Relaxed structures from a DFT study of the etch step (*N)2(*NH)Si(NH2) + H2O(g) → (*N)(*NH)Si(NH2)(OH) + *NH (H2O breaking the Si-N back bond (to *N)) on amorphous Si3N4 with 4.3 NH2 and 4.3 NH per nm²

They can include metastable forms, forms that only their symmetry keeps from distorting, and reference structures, such as a clean host or a free molecule. Many lattices were held, and may come from another functional. Learned potentials proposed many of the starting structures, and made any amorphous part.

A slab (30 H, 46 N, 1 O and 31 Si atoms), relaxed in r2SCAN+rVV10 with the first 39 atoms held:
108
Lattice="10.7284 0 0 0.5929 10.8538 0 0 0 22.5" pbc="T T F"
H 2.188 4.547 6
H 5.754 2.33 6.18
H 10.494 4.26 6.169
H 3.997 7.335 6.398
H 6.981 8.052 6.418
H 3.483 2.948 6.589
H 6.258 10.457 6.727
H 5.228 4.858 6.786
Si 1.007 4.578 6.898
H 1.956 8.568 7.009
H 10.335 1.802 7.178
N 3.734 6.919 7.282
Si 5.192 1.868 7.478
N 3.711 2.662 7.536
N 8.811 6.255 7.483
H 2.967 10.382 7.474
N 5.474 0.144 7.553
H 8.732 0.884 7.606
H 11.187 8.916 7.608
N 0.959 6.191 7.706
Si 7.428 7.49 7.714
N 8.138 0.096 7.828
Si 4.791 5.75 7.882
Si 2.231 7.385 7.867
N 10.335 8.554 8.019
N 1.193 3.546 8.276
Si 10.277 6.88 8.401
N 3.258 10.443 8.433
Si 10.619 2.415 8.501
N 6.178 6.616 8.522
Si 6.696 0.455 8.708
N 6.376 2.136 8.84
Si 2.89 3.427 8.774
Si 9.291 9.658 8.783
Si 8.696 4.95 8.914
N 7.897 8.588 8.904
N 9.094 3.269 8.985
N 3.942 4.813 9.137
N 2.371 7.853 9.543
Si 2.237 0.792 9.617
N 0.519 1.133 9.565
Si 3.47 9.257 9.631
Si 7.533 3.027 9.785
N 9.8 5.952 9.783
N 7.258 4.729 9.869
N 3.072 2.246 10.01
N 4.96 8.627 10.039
Si 6.63 8.907 10.043
Si 6.424 6.192 10.213
N 7.05 10.539 10.34
N 9.603 10.56 10.329
Si 3.944 5.051 10.839
N 3.344 10.538 10.816
Si 10.507 0.258 10.913
Si 1.947 7.042 11.097
N 7.044 7.574 11.076
N 8.091 2.512 11.331
N 2.318 5.325 11.288
N 5.017 6.256 11.258
Si 10.017 5.739 11.443
Si 8.343 10.417 11.514
N 4.654 3.728 11.602
Si 4.663 7.904 11.632
N 0.909 9.646 11.604
Si 3.641 2.411 11.654
N 11.086 7.038 11.746
N 10.567 4.148 11.861
H 7.334 2.557 12.009
N 2.988 7.956 12.165
N 10.543 1.337 12.296
Si 9.56 2.773 12.252
N 8.896 8.903 12.345
Si 4.216 10.606 12.295
N 4.537 1.164 12.398
H 5.197 3.911 12.44
Si 1.481 4.259 12.419
Si 10.555 8.559 12.386
N 8.676 6.013 12.48
Si 7.886 7.525 12.546
N 2.216 2.697 12.608
N 5.208 9.228 12.618
Si 2.038 9.295 12.867
N 7.274 0.365 12.969
Si 1.298 1.381 13.304
H 8.682 5.474 13.334
N 2.835 10.73 13.374
Si 5.856 1.206 13.494
H 5.398 9.118 13.606
H 8.256 10.667 13.728
O 6.23 2.78 13.775
H 7.199 2.985 13.92
N 8.953 3.042 13.893
N 0.738 8.756 13.874
N 1.417 4.889 14.04
H 1.145 5.865 14.093
N 7.157 7.533 14.095
H 9.103 2.203 14.449
H 9.479 3.773 14.364
H 6.589 6.767 14.427
H 2.28 4.77 14.561
H 0.798 8.078 14.62
H 6.972 8.388 14.596
N 5.325 0.366 14.914
N 0.999 1.789 14.932
H 4.369 0.567 15.192
H 0.827 2.748 15.195
H 0.634 1.114 15.586
H 5.914 0.421 15.735
